Relaxed crystal structures

CoB2N2 (P3m1), relaxed in r2SCAN:
{"group": "P3m1", "cell": {"a": 2.534, "c": 18.955}, "sites": [["B", "1a", 0, 0, 0], ["N", "1b", "1/3", "2/3", 0.0271], ["B", "1b", "1/3", "2/3", 0.1115], ["N", "1c", "2/3", "1/3", 0.1379], ["B", "1c", "2/3", "1/3", 0.2218], ["N", "1a", 0, 0, 0.2484], ["B", "1a", 0, 0, 0.3323], ["N", "1b", "1/3", "2/3", 0.3588], ["B", "1b", "1/3", "2/3", 0.4428], ["N", "1c", "2/3", "1/3", 0.4692], ["B", "1c", "2/3", "1/3", 0.5541], ["N", "1a", 0, 0, 0.579], ["Co", "1a", 0, 0, 0.6826], ["Co", "1b", "1/3", "2/3", 0.7868], ["Co", "1c", "2/3", "1/3", 0.8935]]}

Ru2BH (P63/mmc), relaxed in PBEsol:
{"group": "P6_3/mmc", "cell": {"a": 2.803, "c": 10.421}, "sites": [["Ru", "4f", "1/3", "2/3", 0.1133], ["B", "2d", "1/3", "2/3", 0.75], ["H", "2a", 0, 0, 0]]}

Os4B4H (P-3m1), relaxed in r2SCAN:
{"group": "P-3m1", "cell": {"a": 2.9, "c": 11.669}, "sites": [["H", "1a", 0, 0, 0], ["Os", "2d", "1/3", "2/3", 0.1031], ["B", "2d", "2/3", "1/3", 0.2189], ["Os", "2d", "1/3", "2/3", 0.3455], ["B", "2d", "2/3", "1/3", 0.4664]]}

Ru2Os6B10H (P-3m1), relaxed in r2SCAN:
{"group": "P-3m1", "cell": {"a": 2.911, "c": 24.477}, "sites": [["H", "1a", 0, 0, 0], ["Ru", "2d", "1/3", "2/3", 0.0484], ["B", "2d", "2/3", "1/3", 0.1022], ["Os", "2d", "1/3", "2/3", 0.1629], ["B", "2d", "2/3", "1/3", 0.2203], ["B", "2d", "1/3", "2/3", 0.2526], ["Os", "2d", "2/3", "1/3", 0.3102], ["B", "2d", "1/3", "2/3", 0.368], ["Os", "2d", "2/3", "1/3", 0.4264], ["B", "2d", "1/3", "2/3", 0.4837]]}

Ru2Os8B13H (R3m), relaxed in r2SCAN:
{"group": "R3m", "cell": {"a": 2.911, "c": 92.958}, "sites": [["H", "3a", 0, 0, 0], ["Ru", "3a", 0, 0, 0.3457], ["B", "3a", 0, 0, 0.6932], ["Os", "3a", 0, 0, 0.376], ["B", "3a", 0, 0, 0.7244], ["B", "3a", 0, 0, 0.3996], ["Os", "3a", 0, 0, 0.7481], ["B", "3a", 0, 0, 0.43], ["Os", "3a", 0, 0, 0.7787], ["B", "3a", 0, 0, 0.4604], ["B", "3a", 0, 0, 0.8023], ["Os", "3a", 0, 0, 0.4841], ["B", "3a", 0, 0, 0.8328], ["Os", "3a", 0, 0, 0.5147], ["B", "3a", 0, 0, 0.8632], ["B", "3a", 0, 0, 0.5384], ["Os", "3a", 0, 0, 0.8868], ["B", "3a", 0, 0, 0.5689], ["Os", "3a", 0, 0, 0.9174], ["B", "3a", 0, 0, 0.5994], ["B", "3a", 0, 0, 0.9411], ["Os", "3a", 0, 0, 0.623], ["B", "3a", 0, 0, 0.9722], ["Ru", "3a", 0, 0, 0.6531]]}

Os6B7H (P63/mmc), relaxed in r2SCAN:
{"group": "P6_3/mmc", "cell": {"a": 2.9, "c": 36.425}, "sites": [["H", "2a", 0, 0, 0], ["Os", "4f", "1/3", "2/3", 0.0346], ["B", "4f", "2/3", "1/3", 0.072], ["B", "4f", "1/3", "2/3", 0.0934], ["Os", "4f", "2/3", "1/3", 0.1326], ["B", "4f", "1/3", "2/3", 0.1725], ["Os", "4f", "2/3", "1/3", 0.2109], ["B", "2c", "1/3", "2/3", 0.25]]}

Ru2Os4B7H (P63/mmc), relaxed in PBEsol:
{"group": "P6_3/mmc", "cell": {"a": 2.88, "c": 36.265}, "sites": [["H", "2a", 0, 0, 0], ["Ru", "4f", "1/3", "2/3", 0.0339], ["B", "4f", "2/3", "1/3", 0.071], ["B", "4f", "1/3", "2/3", 0.0924], ["Os", "4f", "2/3", "1/3", 0.132], ["B", "4f", "1/3", "2/3", 0.1721], ["Os", "4f", "2/3", "1/3", 0.2107], ["B", "2c", "1/3", "2/3", 0.25]]}

Ru3Os9B14H2 (P3m1), relaxed in r2SCAN:
{"group": "P3m1", "cell": {"a": 2.895, "c": 36.362}, "sites": [["H", "1a", 0, 0, 0], ["Ru", "1b", "1/3", "2/3", 0.0325], ["B", "1c", "2/3", "1/3", 0.0697], ["B", "1b", "1/3", "2/3", 0.091], ["Os", "1c", "2/3", "1/3", 0.1304], ["B", "1b", "1/3", "2/3", 0.1703], ["Os", "1c", "2/3", "1/3", 0.209], ["B", "1b", "1/3", "2/3", 0.2482], ["Os", "1c", "2/3", "1/3", 0.2874], ["B", "1b", "1/3", "2/3", 0.3261], ["Os", "1c", "2/3", "1/3", 0.3661], ["B", "1b", "1/3", "2/3", 0.4055], ["B", "1c", "2/3", "1/3", 0.4269], ["Ru", "1b", "1/3", "2/3", 0.4638], ["H", "1a", 0, 0, 0.498], ["Ru", "1c", "2/3", "1/3", 0.5321], ["B", "1b", "1/3", "2/3", 0.5691], ["B", "1c", "2/3", "1/3", 0.5904], ["Os", "1b", "1/3", "2/3", 0.6299], ["B", "1c", "2/3", "1/3", 0.6698], ["Os", "1b", "1/3", "2/3", 0.7085], ["B", "1c", "2/3", "1/3", 0.7478], ["Os", "1b", "1/3", "2/3", 0.7869], ["B", "1c", "2/3", "1/3", 0.8256], ["Os", "1b", "1/3", "2/3", 0.8656], ["B", "1c", "2/3", "1/3", 0.9049], ["B", "1b", "1/3", "2/3", 0.9263], ["Os", "1c", "2/3", "1/3", 0.9638]]}
